Relaxed structures from a DFT study of Hf on Al's site in Al7BN8 (Cm)

They can include metastable forms and reference structures, such as a clean host or a free molecule. Learned potentials proposed many of the starting structures, and made any amorphous part.

A periodic cell (Al41B6HfN48, charge -4, net moment 1 μB), relaxed in HSE06:
96
Lattice="9.7657 0 0.0055 4.8829 -9.1373 0.0027 -0.0177 0 -10.5579" pbc="T T T"
Al 5.01 -6.085 -10.55
Al 4.883 -3.06 -10.554
N 7.994 -3.105 -10.487
Al 9.867 -3.046 -10.525
N 10.34 -7.633 -9.669
Al 12.258 -7.605 -9.701
Al 2.528 -4.605 -9.7
N 10.431 -4.558 -9.652
N 5.428 -7.65 -9.638
N 5.482 -4.544 -9.636
N 5.499 -1.574 -9.606
Al 7.378 -1.606 -9.591
Al 2.485 -1.517 -9.625
N 10.365 -1.498 -9.617
Hf 7.571 -7.468 -9.537
Al 7.419 -4.688 -9.522
N 12.802 -7.493 -7.864
N 3.065 -4.7 -7.867
Al 9.738 -4.63 -7.905
Al 4.959 -7.588 -7.839
Al 9.8 -7.548 -7.841
Al 4.987 -4.576 -7.847
N 7.918 -1.573 -7.756
Al 9.83 -1.551 -7.828
N 3.026 -1.47 -7.771
Al 4.939 -1.492 -7.832
N 7.873 -4.191 -7.674
N 7.94 -7.967 -7.549
Al 7.441 -6.045 -7.163
B 12.251 -6.082 -7.068
N 10.432 -9.104 -6.989
N 5.555 -6.085 -6.961
N 10.636 -6.074 -7.03
Al 2.494 -3.128 -6.971
N 10.417 -3.092 -7.005
N 5.681 -2.996 -6.986
B 7.351 -2.959 -6.95
N 0.807 -0.034 -6.986
Al 12.27 -9.071 -6.95
B 2.47 -0.08 -6.918
N 12.75 -6.097 -5.613
N 7.876 -2.977 -5.362
Al 9.781 -9.127 -5.263
N 8.044 -6.079 -5.332
Al 9.932 -6.088 -5.278
Al 9.779 -3.069 -5.276
N 2.992 -0.09 -5.336
N 12.894 -9.078 -5.204
Al 4.847 -6.093 -5.24
N 3.122 -3.119 -5.227
Al 4.996 -3.04 -5.248
Al 0.119 -0.009 -5.242
N 5.533 -7.613 -4.372
Al 7.408 -7.588 -4.428
N 10.412 -7.629 -4.359
N 5.521 -4.571 -4.374
Al 7.394 -4.585 -4.434
N 10.419 -4.555 -4.357
Al 12.343 -7.484 -4.268
Al 2.578 -4.709 -4.28
Al 2.491 -1.622 -4.336
N 10.372 -1.566 -4.34
N 5.498 -1.495 -4.341
Al 7.385 -1.455 -4.324
Al 4.883 -7.573 -2.61
Al 9.885 -7.612 -2.578
N 7.959 -7.501 -2.593
N 7.95 -4.684 -2.62
Al 4.88 -4.616 -2.61
Al 9.881 -4.582 -2.584
Al 4.944 -1.567 -2.568
Al 9.827 -1.507 -2.56
N 3.031 -1.62 -2.519
N 7.922 -1.476 -2.484
N 12.77 -7.984 -2.403
N 3 -4.23 -2.413
Al 12.365 -6.103 -1.909
N 5.748 -6.09 -1.752
B 7.394 -6.056 -1.822
N 5.542 -9.11 -1.728
Al 7.387 -9.114 -1.741
N 10.49 -6.095 -1.733
N 5.545 -3.089 -1.722
Al 7.39 -3.126 -1.681
B 2.475 -2.991 -1.69
N 10.572 -3.013 -1.712
N 5.706 -0.056 -1.736
B 7.357 -0.094 -1.694
N 7.963 -5.975 -0.413
N 12.909 -6.109 -0.06
N 3.005 -3.019 -0.097
N 7.861 -0.081 -0.084
Al 9.805 -6.043 0.001
N 3.186 -0.114 -0.046
Al 5.047 -0.062 0
Al 9.761 -0.011 -0.003

A periodic cell (Al41B6HfN48, charge +1), relaxed in DD-RSH-CAM:
96
Lattice="9.7657 0 0.0055 4.8829 -9.1373 0.0027 -0.0177 0 -10.5579" pbc="T T T"
Al 4.959 -6.071 -10.554
N 12.857 -6.1 -10.535
N 8.015 -3.02 -10.538
Al 9.89 -3.04 -10.538
Al 2.484 -1.563 -9.65
N 5.42 -7.642 -9.635
Hf 7.464 -7.644 -9.628
N 10.275 -7.588 -9.63
Al 12.223 -7.582 -9.639
Al 2.487 -4.609 -9.64
N 5.486 -4.552 -9.637
N 10.379 -4.578 -9.626
Al 7.365 -4.48 -9.643
N 5.497 -1.567 -9.627
Al 7.371 -1.556 -9.632
N 10.373 -1.489 -9.635
Al 4.954 -4.584 -7.853
Al 9.839 -4.554 -7.85
Al 4.956 -1.52 -7.851
Al 4.907 -7.606 -7.824
Al 9.891 -7.625 -7.788
N 12.766 -7.495 -7.794
N 3.037 -4.706 -7.799
N 7.919 -4.453 -7.8
N 7.924 -1.657 -7.795
Al 9.843 -1.536 -7.849
N 3.034 -1.395 -7.799
N 7.967 -7.753 -7.642
N 5.71 -9.133 -7.004
N 5.541 -6.1 -6.993
N 10.596 -6.077 -6.997
B 12.215 -6.082 -6.979
Al 2.499 -3.056 -6.981
N 5.711 -3.052 -7.015
B 7.333 -3.04 -6.988
N 10.428 -3.046 -6.993
N 5.551 -0.021 -6.979
Al 7.383 -0.02 -6.967
Al 7.378 -6.064 -6.921
B 2.455 -0.02 -6.929
N 12.745 -6.097 -5.401
N 7.86 -3.046 -5.41
N 2.972 -0.027 -5.372
Al 4.876 -6.094 -5.271
N 3.138 -3.057 -5.265
Al 5.013 -3.05 -5.26
Al 9.76 -3.048 -5.28
Al 4.876 -0.014 -5.266
N 8.022 -0.002 -5.252
N 8.019 -6.082 -5.221
Al 9.896 -6.088 -5.24
Al 0.13 -0.005 -5.247
Al 12.258 -7.653 -4.367
N 5.499 -7.591 -4.356
Al 7.377 -7.584 -4.36
N 10.375 -7.644 -4.359
N 5.493 -4.595 -4.361
Al 7.37 -4.588 -4.367
Al 2.497 -4.54 -4.374
N 10.384 -4.539 -4.359
Al 2.487 -1.585 -4.37
N 10.374 -1.556 -4.354
N 5.501 -1.508 -4.359
Al 7.38 -1.491 -4.368
Al 4.963 -7.627 -2.582
Al 9.843 -7.603 -2.584
Al 4.958 -4.55 -2.586
Al 9.844 -4.574 -2.59
Al 4.96 -1.548 -2.59
Al 9.84 -1.517 -2.58
N 12.81 -7.749 -2.519
N 7.92 -7.486 -2.509
N 7.919 -4.681 -2.539
N 3.042 -4.447 -2.526
N 3.039 -1.683 -2.541
N 7.926 -1.39 -2.52
B 7.343 -6.045 -1.77
Al 2.5 -0.043 -1.762
N 5.719 -0.003 -1.759
N 5.714 -6.084 -1.737
N 10.438 -6.089 -1.735
Al 12.272 -6.095 -1.717
B 2.459 -3.066 -1.734
N 5.55 -3.047 -1.713
Al 7.387 -3.036 -1.704
N 10.597 -3.049 -1.733
N 0.664 -0.003 -1.713
B 7.341 -0.003 -1.744
N 7.91 -5.981 -0.193
N 12.715 -9.134 -0.116
N 2.989 -3.08 -0.13
N 3.194 -0.131 -0.054
Al 9.815 -6.037 -0.028
Al 4.886 -3.053 -0.004
Al 5.085 -0.046 -0.008
Al 9.725 -0.022 -0.012

A periodic cell (Al41B6HfN48, net moment 1 μB), relaxed in DD-RSH-CAM:
96
Lattice="9.7657 0 0.0055 4.8829 -9.1373 0.0027 -0.0177 0 -10.5579" pbc="T T T"
N 12.857 -6.099 -10.533
N 8.012 -3.04 -10.529
Al 9.885 -3.039 -10.533
N 5.416 -7.633 -9.631
Hf 7.467 -7.577 -9.585
N 10.296 -7.599 -9.634
Al 12.225 -7.586 -9.634
Al 2.483 -4.607 -9.636
N 5.498 -4.556 -9.636
N 10.374 -4.575 -9.627
Al 7.401 -4.545 -9.617
N 5.502 -1.567 -9.627
Al 7.376 -1.565 -9.626
Al 2.498 -1.548 -9.649
N 10.381 -1.488 -9.635
Al 4.968 -4.581 -7.854
Al 9.81 -4.561 -7.853
Al 4.952 -1.517 -7.85
Al 4.914 -7.608 -7.82
Al 9.849 -7.618 -7.801
N 12.772 -7.487 -7.787
N 3.041 -4.712 -7.796
N 7.926 -1.626 -7.793
Al 9.841 -1.539 -7.847
N 3.036 -1.428 -7.799
N 7.902 -4.342 -7.745
N 7.942 -7.857 -7.583
N 5.555 -6.099 -7.001
Al 7.412 -6.069 -7.004
N 10.594 -6.08 -6.997
B 12.216 -6.084 -6.985
Al 2.498 -3.066 -6.982
N 10.427 -3.053 -6.992
N 5.701 -3.038 -7.008
B 7.342 -3.025 -6.985
N 0.814 -0.012 -6.998
N 5.546 -0.012 -6.98
Al 7.378 -0.006 -6.968
B 2.461 -0.033 -6.921
N 12.752 -6.097 -5.401
N 7.86 -3.023 -5.394
Al 4.888 -6.094 -5.282
N 8.015 -6.081 -5.259
N 3.13 -3.062 -5.259
Al 5.007 -3.044 -5.261
Al 9.756 -3.049 -5.279
N 2.97 -0.051 -5.349
Al 4.871 -0.013 -5.267
Al 9.889 -6.089 -5.247
Al 0.124 -0.012 -5.247
N 8.015 0.001 -5.246
N 5.498 -7.594 -4.365
Al 7.38 -7.588 -4.386
N 10.379 -7.641 -4.361
Al 12.26 -7.648 -4.366
N 5.492 -4.591 -4.37
Al 7.371 -4.584 -4.396
Al 2.497 -4.547 -4.373
N 10.386 -4.544 -4.36
Al 2.484 -1.592 -4.356
N 5.498 -1.505 -4.351
Al 7.377 -1.488 -4.356
N 10.37 -1.56 -4.345
Al 4.966 -7.626 -2.589
Al 9.839 -7.603 -2.586
N 7.918 -4.669 -2.579
Al 4.958 -4.552 -2.594
Al 9.839 -4.579 -2.59
Al 4.959 -1.548 -2.582
Al 9.841 -1.516 -2.571
N 12.812 -7.748 -2.518
N 7.922 -7.497 -2.548
N 3.042 -4.448 -2.524
N 3.039 -1.687 -2.528
N 7.926 -1.388 -2.509
N 5.698 -6.084 -1.754
B 7.349 -6.039 -1.787
Al 2.51 -0.028 -1.753
N 5.722 -0.004 -1.757
N 5.552 -9.136 -1.709
N 10.434 -6.091 -1.727
Al 12.268 -6.097 -1.711
B 2.462 -3.064 -1.727
N 5.552 -3.05 -1.714
N 10.595 -3.052 -1.73
Al 7.391 -3.049 -1.699
B 7.343 -0.005 -1.738
N 7.89 -5.977 -0.308
N 2.995 -3.08 -0.128
N 7.843 -0.001 -0.118
Al 4.981 -6.067 0.001
Al 9.78 -6.045 -0.012
Al 4.898 -3.058 0.003
N 3.206 -0.107 -0.045
Al 5.08 -0.044 -0.004
Al 9.736 -0.015 -0.005

A periodic cell (Al41B6HfN48, charge -1), relaxed in DD-RSH-CAM:
96
Lattice="9.7657 0 0.0055 4.8829 -9.1373 0.0027 -0.0177 0 -10.5579" pbc="T T T"
N 12.872 -6.097 -10.527
Al 9.742 -6.044 -10.539
Al 4.9 -3.064 -10.546
N 8.016 -3.07 -10.51
Al 9.888 -3.043 -10.526
N 5.416 -7.631 -9.628
N 10.322 -7.606 -9.635
Al 12.236 -7.585 -9.627
Hf 7.468 -7.548 -9.565
Al 2.496 -4.604 -9.629
N 5.514 -4.558 -9.631
Al 7.447 -4.621 -9.554
N 10.396 -4.565 -9.625
N 5.51 -1.566 -9.623
Al 7.384 -1.58 -9.617
Al 2.508 -1.539 -9.649
N 10.387 -1.488 -9.634
Al 9.77 -4.577 -7.86
Al 4.934 -7.602 -7.813
Al 9.811 -7.583 -7.812
N 12.791 -7.471 -7.78
N 3.06 -4.713 -7.79
Al 4.994 -4.567 -7.848
N 7.929 -1.574 -7.787
N 3.036 -1.458 -7.8
Al 4.949 -1.499 -7.846
Al 9.84 -1.542 -7.843
N 7.882 -4.218 -7.685
N 7.919 -7.932 -7.565
Al 7.461 -6.045 -7.115
N 10.426 -9.124 -6.979
Al 12.258 -9.11 -6.96
N 5.578 -6.09 -7.006
N 10.619 -6.073 -6.992
B 12.229 -6.078 -6.988
Al 2.497 -3.081 -6.981
N 10.426 -3.06 -6.99
N 5.691 -3.005 -6.993
B 7.346 -2.974 -6.965
N 0.807 -0.026 -6.989
B 2.46 -0.058 -6.924
N 12.771 -6.091 -5.392
N 7.865 -2.988 -5.364
Al 4.909 -6.087 -5.293
N 8.024 -6.075 -5.31
Al 9.894 -6.083 -5.256
N 3.128 -3.062 -5.25
Al 5.005 -3.031 -5.255
Al 9.759 -3.046 -5.277
N 2.975 -0.068 -5.34
Al 4.874 -0.001 -5.269
N 12.896 -9.126 -5.231
Al 0.124 -0.012 -5.244
N 5.507 -7.592 -4.372
Al 7.391 -7.583 -4.424
N 10.388 -7.631 -4.357
Al 12.268 -7.634 -4.358
N 5.5 -4.583 -4.374
Al 7.383 -4.58 -4.426
Al 2.504 -4.548 -4.367
N 10.393 -4.543 -4.354
Al 2.487 -1.591 -4.345
N 10.374 -1.557 -4.336
N 5.498 -1.493 -4.342
Al 7.378 -1.474 -4.337
Al 4.976 -7.624 -2.594
Al 9.844 -7.598 -2.582
N 7.929 -7.507 -2.586
N 7.924 -4.668 -2.605
Al 4.967 -4.551 -2.598
Al 9.842 -4.584 -2.585
Al 4.965 -1.544 -2.572
Al 9.847 -1.518 -2.563
N 12.821 -7.745 -2.511
N 3.049 -4.446 -2.52
N 3.045 -1.688 -2.518
N 7.932 -1.387 -2.491
N 5.696 -6.083 -1.768
B 7.359 -6.048 -1.81
Al 2.522 -0.018 -1.75
N 5.731 -0.003 -1.752
N 5.561 -9.134 -1.709
N 10.439 -6.091 -1.712
Al 12.272 -6.094 -1.699
B 2.472 -3.06 -1.717
N 5.561 -3.051 -1.712
Al 7.402 -3.068 -1.685
N 10.6 -3.052 -1.724
B 7.353 -0.01 -1.723
N 7.885 -5.991 -0.375
N 3.011 -3.076 -0.128
N 7.857 -0.006 -0.114
Al 4.999 -6.062 0.002
N 3.219 -0.097 -0.045
Al 5.085 -0.039 0.004
Al 9.748 -0.013 -0.001

A periodic cell (Al41B6HfN48, charge -2, net moment 1 μB), relaxed in DD-RSH-CAM:
96
Lattice="9.7657 0 0.0055 4.8829 -9.1373 0.0027 -0.0177 0 -10.5579" pbc="T T T"
Al 5.058 -0.045 -10.551
Al 4.898 -3.065 -10.544
N 8.009 -3.075 -10.498
Al 9.88 -3.037 -10.525
Al 12.238 -7.587 -9.662
Al 2.497 -4.601 -9.663
N 5.412 -7.628 -9.632
N 10.32 -7.606 -9.644
Hf 7.461 -7.536 -9.566
N 5.517 -4.563 -9.633
N 10.393 -4.564 -9.634
N 5.504 -1.568 -9.612
Al 7.38 -1.587 -9.6
Al 2.504 -1.532 -9.632
N 10.383 -1.486 -9.623
Al 7.451 -4.631 -9.547
Al 4.99 -4.57 -7.852
Al 9.771 -4.575 -7.866
Al 4.927 -7.599 -7.816
Al 9.812 -7.585 -7.82
N 12.787 -7.481 -7.824
N 3.059 -4.7 -7.835
N 7.925 -1.575 -7.768
N 3.034 -1.454 -7.781
Al 4.947 -1.5 -7.835
Al 9.837 -1.541 -7.834
N 7.885 -4.213 -7.679
N 7.922 -7.933 -7.568
Al 7.459 -6.043 -7.114
N 10.428 -9.121 -6.979
Al 12.262 -9.094 -6.952
N 5.576 -6.091 -7.003
N 10.604 -6.072 -7.015
B 12.236 -6.077 -7.026
Al 2.501 -3.096 -6.972
N 10.429 -3.062 -6.99
N 5.688 -3.007 -6.988
B 7.354 -2.969 -6.954
N 0.804 -0.024 -6.987
B 2.469 -0.062 -6.92
N 12.76 -6.09 -5.53
N 7.871 -2.981 -5.359
Al 9.768 -9.135 -5.259
Al 4.884 -6.087 -5.281
N 8.028 -6.076 -5.31
Al 9.907 -6.083 -5.262
Al 9.77 -3.05 -5.271
N 2.982 -0.072 -5.34
N 12.891 -9.099 -5.217
N 3.124 -3.087 -5.236
Al 4.999 -3.034 -5.25
Al 0.117 -0.01 -5.24
N 5.511 -7.598 -4.372
Al 7.393 -7.584 -4.421
N 10.397 -7.628 -4.359
N 5.505 -4.579 -4.375
Al 7.385 -4.579 -4.423
N 10.403 -4.546 -4.357
Al 12.3 -7.56 -4.317
Al 2.536 -4.621 -4.327
Al 2.491 -1.602 -4.339
N 10.376 -1.555 -4.335
N 5.5 -1.495 -4.339
Al 7.382 -1.461 -4.328
Al 4.936 -7.612 -2.599
Al 9.861 -7.602 -2.584
N 7.938 -7.5 -2.584
N 7.932 -4.677 -2.604
Al 4.931 -4.565 -2.601
Al 9.859 -4.58 -2.587
Al 4.96 -1.551 -2.567
Al 9.841 -1.513 -2.559
N 3.028 -4.318 -2.455
N 3.043 -1.648 -2.514
N 7.931 -1.428 -2.485
N 12.797 -7.878 -2.444
N 5.707 -6.087 -1.765
B 7.37 -6.05 -1.814
Al 12.306 -6.095 -1.804
N 5.558 -9.124 -1.707
Al 7.401 -9.136 -1.745
N 10.454 -6.091 -1.724
N 5.559 -3.062 -1.71
Al 7.399 -3.088 -1.681
B 2.48 -3.031 -1.707
N 10.587 -3.034 -1.715
N 5.716 -0.023 -1.741
B 7.357 -0.038 -1.712
N 7.9 -5.992 -0.378
N 3.01 -3.048 -0.103
N 7.853 -0.036 -0.089
Al 4.99 -6.061 -0.01
N 12.884 -6.096 -0.017
Al 9.775 -6.045 0
N 3.209 -0.09 -0.033
Al 9.742 -0.014 -0.001

A periodic cell (Al41B6HfN48, charge -3), relaxed in DD-RSH-CAM:
96
Lattice="9.7657 0 0.0055 4.8829 -9.1373 0.0027 -0.0177 0 -10.5579" pbc="T T T"
Al 4.894 -3.068 -10.546
N 7.999 -3.08 -10.49
Al 9.869 -3.032 -10.523
Al 5.045 -0.051 -10.547
N 10.319 -7.607 -9.652
Al 12.24 -7.588 -9.696
Al 2.498 -4.6 -9.697
N 5.41 -7.626 -9.634
Hf 7.455 -7.525 -9.565
N 5.519 -4.566 -9.633
N 10.391 -4.563 -9.642
N 5.497 -1.572 -9.603
Al 7.374 -1.594 -9.586
Al 2.498 -1.524 -9.616
N 10.376 -1.483 -9.615
Al 7.453 -4.637 -9.54
N 12.784 -7.49 -7.863
N 3.056 -4.691 -7.872
Al 4.986 -4.574 -7.853
Al 9.773 -4.571 -7.872
Al 4.922 -7.595 -7.815
Al 9.813 -7.589 -7.827
N 7.924 -1.573 -7.755
N 3.033 -1.454 -7.768
Al 4.946 -1.503 -7.827
Al 9.835 -1.538 -7.826
N 7.888 -4.208 -7.674
N 7.925 -7.936 -7.57
B 12.238 -6.076 -7.066
Al 7.456 -6.041 -7.108
N 10.431 -9.12 -6.978
N 5.573 -6.091 -6.994
N 10.593 -6.072 -7.038
Al 2.506 -3.111 -6.962
N 10.432 -3.062 -6.989
N 5.688 -3.009 -6.983
N 0.804 -0.022 -6.984
Al 12.266 -9.078 -6.943
B 7.36 -2.965 -6.944
B 2.476 -0.064 -6.914
N 12.745 -6.09 -5.624
N 7.878 -2.975 -5.356
Al 9.778 -9.13 -5.252
Al 4.852 -6.088 -5.258
N 8.038 -6.076 -5.31
Al 9.924 -6.084 -5.267
Al 9.78 -3.056 -5.263
N 2.989 -0.077 -5.339
N 12.892 -9.075 -5.205
N 3.125 -3.111 -5.223
Al 4.998 -3.039 -5.244
Al 0.116 -0.005 -5.235
N 5.527 -7.604 -4.374
Al 7.4 -7.585 -4.417
N 10.406 -7.626 -4.36
N 5.52 -4.574 -4.377
Al 7.393 -4.579 -4.418
N 10.413 -4.55 -4.358
Al 12.334 -7.485 -4.274
Al 2.569 -4.696 -4.285
Al 2.495 -1.615 -4.334
N 10.377 -1.555 -4.333
N 5.501 -1.496 -4.337
Al 7.386 -1.447 -4.322
Al 4.885 -7.582 -2.612
Al 9.883 -7.608 -2.583
N 7.953 -7.494 -2.582
N 7.947 -4.683 -2.602
Al 4.883 -4.596 -2.613
Al 9.88 -4.576 -2.587
Al 4.951 -1.564 -2.563
Al 9.832 -1.502 -2.555
N 3.038 -1.613 -2.51
N 7.925 -1.463 -2.48
N 12.769 -7.968 -2.402
N 3 -4.229 -2.413
Al 12.345 -6.095 -1.909
N 5.73 -6.088 -1.761
B 7.38 -6.051 -1.814
N 5.548 -9.107 -1.711
Al 7.391 -9.112 -1.745
N 10.473 -6.091 -1.734
N 5.549 -3.081 -1.713
Al 7.391 -3.111 -1.681
B 2.475 -2.992 -1.692
N 10.572 -3.011 -1.705
B 7.352 -0.078 -1.698
N 5.7 -0.048 -1.729
N 7.918 -5.991 -0.378
N 12.886 -6.095 -0.057
N 3.007 -3.022 -0.085
N 7.849 -0.061 -0.071
Al 4.988 -6.06 -0.022
Al 9.792 -6.046 -0.02
N 3.196 -0.083 -0.023
Al 9.737 -0.012 -0.004

A periodic cell (Al41B6HfN48, charge -4, net moment 1 μB), relaxed in DD-RSH-CAM:
96
Lattice="9.7657 0 0.0055 4.8829 -9.1373 0.0027 -0.0177 0 -10.5579" pbc="T T T"
Al 4.884 -3.061 -10.553
Al 5.004 -6.085 -10.548
N 7.995 -3.102 -10.487
Al 9.867 -3.046 -10.524
N 10.336 -7.633 -9.669
Al 12.257 -7.605 -9.701
Al 2.523 -4.605 -9.7
N 10.428 -4.557 -9.652
N 5.425 -7.648 -9.639
N 5.479 -4.545 -9.636
N 5.501 -1.574 -9.608
Al 7.378 -1.606 -9.593
Al 2.487 -1.518 -9.63
N 10.369 -1.498 -9.62
Hf 7.571 -7.474 -9.537
Al 7.414 -4.681 -9.525
N 12.801 -7.495 -7.863
N 3.063 -4.699 -7.867
Al 9.743 -4.623 -7.903
Al 4.957 -7.587 -7.842
Al 9.807 -7.555 -7.838
Al 4.984 -4.577 -7.849
N 7.922 -1.571 -7.758
Al 9.835 -1.55 -7.831
N 3.03 -1.471 -7.774
Al 4.943 -1.494 -7.834
N 7.874 -4.195 -7.675
N 7.944 -7.961 -7.55
Al 7.434 -6.044 -7.156
B 12.248 -6.082 -7.058
N 10.434 -9.11 -6.988
Al 12.269 -9.074 -6.95
N 5.551 -6.085 -6.965
N 10.63 -6.075 -7.028
Al 2.494 -3.125 -6.972
N 10.419 -3.088 -7.004
N 5.681 -2.998 -6.984
B 7.355 -2.964 -6.953
N 0.807 -0.032 -6.985
B 2.475 -0.071 -6.918
N 12.749 -6.097 -5.607
N 7.878 -2.978 -5.359
Al 9.782 -9.129 -5.264
N 8.04 -6.079 -5.33
Al 9.927 -6.088 -5.276
Al 9.78 -3.068 -5.277
N 2.993 -0.089 -5.334
N 12.896 -9.082 -5.208
Al 4.848 -6.093 -5.244
N 3.123 -3.116 -5.231
Al 4.995 -3.041 -5.248
Al 0.12 -0.008 -5.241
N 5.531 -7.612 -4.372
Al 7.406 -7.587 -4.427
N 10.408 -7.628 -4.36
N 5.52 -4.572 -4.373
Al 7.391 -4.587 -4.433
N 10.414 -4.556 -4.358
Al 12.338 -7.493 -4.272
Al 2.572 -4.701 -4.284
Al 2.491 -1.623 -4.338
N 10.373 -1.564 -4.342
N 5.5 -1.497 -4.343
Al 7.385 -1.454 -4.326
Al 4.889 -7.58 -2.608
Al 9.885 -7.611 -2.58
N 7.96 -7.504 -2.592
N 7.949 -4.682 -2.62
Al 4.885 -4.61 -2.608
Al 9.88 -4.583 -2.585
Al 4.948 -1.568 -2.571
Al 9.831 -1.507 -2.561
N 3.035 -1.62 -2.522
N 7.925 -1.477 -2.485
N 12.772 -7.978 -2.405
N 3.002 -4.236 -2.415
Al 12.357 -6.103 -1.9
B 7.394 -6.052 -1.813
N 5.545 -9.114 -1.724
Al 7.387 -9.119 -1.74
N 5.743 -6.09 -1.75
N 10.486 -6.096 -1.736
N 5.547 -3.085 -1.719
Al 7.39 -3.123 -1.679
B 2.478 -2.999 -1.694
N 10.57 -3.014 -1.71
N 5.704 -0.056 -1.736
B 7.359 -0.087 -1.698
N 7.964 -5.976 -0.408
N 12.905 -6.108 -0.056
N 3.007 -3.022 -0.097
N 7.862 -0.08 -0.083
Al 9.807 -6.042 -0.002
N 3.187 -0.117 -0.048
Al 5.047 -0.063 0.001
Al 9.761 -0.01 -0.001

A periodic cell (Al41B6HfN48, charge -5), relaxed in DD-RSH-CAM:
96
Lattice="9.7657 0 0.0055 4.8829 -9.1373 0.0027 -0.0177 0 -10.5579" pbc="T T T"
Al 4.898 -3.065 -10.552
N 7.987 -3.082 -10.479
Al 9.862 -3.035 -10.522
Al 9.655 -0.013 -10.47
N 5.437 -7.592 -9.665
N 10.332 -7.614 -9.665
Al 12.284 -7.64 -9.659
Al 2.491 -4.608 -9.701
N 10.38 -4.571 -9.65
N 5.501 -4.563 -9.635
N 5.507 -1.574 -9.62
Al 2.508 -1.524 -9.614
Al 7.405 -1.544 -9.555
N 10.409 -1.515 -9.638
Hf 7.46 -7.515 -9.537
Al 7.44 -4.671 -9.529
Al 4.788 -7.731 -7.88
N 3.018 -4.61 -7.876
Al 4.939 -4.618 -7.854
Al 9.747 -4.524 -7.869
Al 9.717 -1.391 -7.874
Al 9.861 -7.581 -7.831
N 12.666 -7.26 -7.808
Al 4.989 -1.519 -7.832
N 3.078 -1.436 -7.772
N 7.815 -1.78 -7.681
N 7.858 -4.296 -7.648
N 7.983 -7.923 -7.544
Al 12.365 -9.089 -7.119
Al 7.412 -6.093 -7.104
B 12.189 -6.006 -7.06
N 10.482 -9.123 -7.008
N 5.518 -6.163 -7.024
N 10.527 -6.012 -7.023
N 5.639 -3.071 -6.981
Al 2.467 -3.044 -6.978
N 10.387 -2.988 -7.019
N 0.924 -0.024 -6.952
B 7.326 -3.042 -6.946
B 2.515 -0.052 -6.897
N 12.712 -6.027 -5.597
Al 9.819 -9.126 -5.286
N 12.902 -9.075 -5.28
Al 4.833 -6.101 -5.281
N 7.999 -6.085 -5.291
Al 9.883 -6.065 -5.27
Al 4.969 -3.049 -5.255
N 7.863 -3.017 -5.332
Al 9.763 -3.034 -5.286
N 3.039 -0.071 -5.313
Al 0.13 -0.001 -5.262
N 3.094 -3.087 -5.226
N 5.519 -7.609 -4.369
Al 7.392 -7.597 -4.408
N 10.404 -7.611 -4.382
N 5.495 -4.581 -4.387
Al 7.367 -4.588 -4.404
N 10.388 -4.532 -4.36
N 5.498 -1.503 -4.359
Al 7.387 -1.452 -4.379
Al 12.328 -7.496 -4.33
Al 2.545 -4.667 -4.29
Al 2.485 -1.595 -4.333
N 10.369 -1.543 -4.326
Al 4.86 -7.58 -2.611
Al 9.872 -7.612 -2.602
N 7.945 -7.51 -2.585
N 7.937 -4.686 -2.595
Al 4.851 -4.624 -2.628
Al 9.868 -4.569 -2.587
Al 4.936 -1.569 -2.584
N 12.739 -7.982 -2.469
N 3.019 -1.606 -2.509
N 7.907 -1.486 -2.533
Al 9.811 -1.483 -2.548
N 2.974 -4.215 -2.42
Al 12.346 -6.11 -1.922
N 5.737 -6.085 -1.769
B 7.373 -6.051 -1.816
N 5.666 -0.052 -1.77
N 5.514 -9.099 -1.678
Al 7.362 -9.111 -1.718
N 10.467 -6.094 -1.748
N 5.532 -3.092 -1.732
Al 7.379 -3.106 -1.678
B 2.462 -2.982 -1.695
N 10.555 -3.006 -1.71
B 7.335 -0.088 -1.746
N 7.918 -6.003 -0.397
N 7.793 -0.079 -0.224
N 12.888 -6.11 -0.068
N 3.011 -3.026 -0.095
Al 4.996 -6.06 -0.03
Al 9.788 -6.061 -0.02
N 3.208 -0.082 -0.022
Al 5.077 -0.051 -0.004
